Relaxed structures: MgScS2I

Biaxial strain was applied to MgScS2I in the (001) plane. Positive strain is tensile. Indices refer to the conventional cell of the ordered crystal (I-4m2). The atoms and the rest of the lattice relaxed, so that the only stress is the imposed one.

MgScS2I (I-4m2), relaxed in r2SCAN (VASP):
{"group": "I-4m2", "cell": {"a": 4.268, "c": 14.749}, "sites": [["I", "2c", 0, 0.5, 0.25], ["Mg", "2d", 0, 0.5, 0.75], ["S", "4f", 0, 0.5, 0.5845], ["Sc", "2b", 0, 0, 0.5]]}

MgScS2I (I-4m2), relaxed in BLYP (VASP):
{"group": "I-4m2", "cell": {"a": 4.373, "c": 14.839}, "sites": [["I", "2c", 0, 0.5, 0.25], ["Mg", "2d", 0, 0.5, 0.75], ["S", "4f", 0, 0.5, 0.5832], ["Sc", "2b", 0, 0, 0.5]]}

MgScS2I (I-4m2), -1.5% biaxial strain in the (001) plane, relaxed in r2SCAN (VASP):
{"group": "I-4m2", "cell": {"a": 4.205, "c": 14.977}, "sites": [["I", "2c", 0, 0.5, 0.25], ["Mg", "2d", 0, 0.5, 0.75], ["S", "4f", 0, 0.5, 0.586], ["Sc", "2b", 0, 0, 0.5]]}

MgScS2I (I-4m2), -1.5% biaxial strain in the (001) plane, relaxed in PBEsol (Quantum ESPRESSO):
{"group": "I-4m2", "cell": {"a": 4.166, "c": 14.882}, "sites": [["I", "2c", 0, 0.5, 0.25], ["Mg", "2d", 0, 0.5, 0.75], ["S", "4f", 0, 0.5, 0.5855], ["Sc", "2b", 0, 0, 0.5]]}

MgScS2I (I-4m2), -1.5% biaxial strain in the (001) plane, relaxed in BLYP (VASP):
{"group": "I-4m2", "cell": {"a": 4.308, "c": 15.068}, "sites": [["I", "2c", 0, 0.5, 0.25], ["Mg", "2d", 0, 0.5, 0.75], ["S", "4f", 0, 0.5, 0.5846], ["Sc", "2b", 0, 0, 0.5]]}

MgScS2I (I-4m2), -0.75% biaxial strain in the (001) plane, relaxed in r2SCAN (VASP):
{"group": "I-4m2", "cell": {"a": 4.237, "c": 14.863}, "sites": [["I", "2c", 0, 0.5, 0.25], ["Mg", "2d", 0, 0.5, 0.75], ["S", "4f", 0, 0.5, 0.5853], ["Sc", "2b", 0, 0, 0.5]]}

MgScS2I (I-4m2), -0.75% biaxial strain in the (001) plane, relaxed in PBEsol (Quantum ESPRESSO):
{"group": "I-4m2", "cell": {"a": 4.197, "c": 14.767}, "sites": [["I", "2c", 0, 0.5, 0.25], ["Mg", "2d", 0, 0.5, 0.75], ["S", "4f", 0, 0.5, 0.5847], ["Sc", "2b", 0, 0, 0.5]]}

MgScS2I (I-4m2), -0.75% biaxial strain in the (001) plane, relaxed in BLYP (VASP):
{"group": "I-4m2", "cell": {"a": 4.34, "c": 14.954}, "sites": [["I", "2c", 0, 0.5, 0.25], ["Mg", "2d", 0, 0.5, 0.75], ["S", "4f", 0, 0.5, 0.5839], ["Sc", "2b", 0, 0, 0.5]]}

MgScS2I (I-4m2), +0.75% biaxial strain in the (001) plane, relaxed in r2SCAN (VASP):
{"group": "I-4m2", "cell": {"a": 4.301, "c": 14.63}, "sites": [["I", "2c", 0, 0.5, 0.25], ["Mg", "2d", 0, 0.5, 0.75], ["S", "4f", 0, 0.5, 0.5837], ["Sc", "2b", 0, 0, 0.5]]}

MgScS2I (I-4m2), +0.75% biaxial strain in the (001) plane, relaxed in PBEsol (Quantum ESPRESSO):
{"group": "I-4m2", "cell": {"a": 4.261, "c": 14.53}, "sites": [["I", "2c", 0, 0.5, 0.25], ["Mg", "2d", 0, 0.5, 0.75], ["S", "4f", 0, 0.5, 0.583], ["Sc", "2b", 0, 0, 0.5]]}

MgScS2I (I-4m2), +0.75% biaxial strain in the (001) plane, relaxed in BLYP (VASP):
{"group": "I-4m2", "cell": {"a": 4.406, "c": 14.725}, "sites": [["I", "2c", 0, 0.5, 0.25], ["Mg", "2d", 0, 0.5, 0.75], ["S", "4f", 0, 0.5, 0.5824], ["Sc", "2b", 0, 0, 0.5]]}

MgScS2I (I-4m2), +1.5% biaxial strain in the (001) plane, relaxed in r2SCAN (VASP):
{"group": "I-4m2", "cell": {"a": 4.333, "c": 14.512}, "sites": [["I", "2c", 0, 0.5, 0.25], ["Mg", "2d", 0, 0.5, 0.75], ["S", "4f", 0, 0.5, 0.5828], ["Sc", "2b", 0, 0, 0.5]]}

MgScS2I (I-4m2), +1.5% biaxial strain in the (001) plane, relaxed in PBEsol (Quantum ESPRESSO):
{"group": "I-4m2", "cell": {"a": 4.293, "c": 14.409}, "sites": [["I", "2c", 0, 0.5, 0.25], ["Mg", "2d", 0, 0.5, 0.75], ["S", "4f", 0, 0.5, 0.5821], ["Sc", "2b", 0, 0, 0.5]]}

MgScS2I (I-4m2), +1.5% biaxial strain in the (001) plane, relaxed in BLYP (VASP):
{"group": "I-4m2", "cell": {"a": 4.439, "c": 14.61}, "sites": [["I", "2c", 0, 0.5, 0.25], ["Mg", "2d", 0, 0.5, 0.75], ["S", "4f", 0, 0.5, 0.5817], ["Sc", "2b", 0, 0, 0.5]]}

MgScS2I (I-4m2), +1.5% biaxial strain in the (001) plane, other dimensions held, relaxed in r2SCAN (VASP):
{"group": "I-4m2", "cell": {"a": 4.333, "c": 14.748}, "sites": [["I", "2c", 0, 0.5, 0.25], ["Mg", "2d", 0, 0.5, 0.75], ["S", "4f", 0, 0.5, 0.5835], ["Sc", "2b", 0, 0, 0.5]]}

MgScS2I (I-4m2), +1.5% biaxial strain in the (001) plane, other dimensions held, relaxed in PBEsol (Quantum ESPRESSO):
{"group": "I-4m2", "cell": {"a": 4.293, "c": 14.649}, "sites": [["I", "2c", 0, 0.5, 0.25], ["Mg", "2d", 0, 0.5, 0.75], ["S", "4f", 0, 0.5, 0.5828], ["Sc", "2b", 0, 0, 0.5]]}

MgScS2I (I-4m2), +1.5% biaxial strain in the (001) plane, other dimensions held, relaxed in BLYP (VASP):
{"group": "I-4m2", "cell": {"a": 4.439, "c": 14.84}, "sites": [["I", "2c", 0, 0.5, 0.25], ["Mg", "2d", 0, 0.5, 0.75], ["S", "4f", 0, 0.5, 0.5823], ["Sc", "2b", 0, 0, 0.5]]}
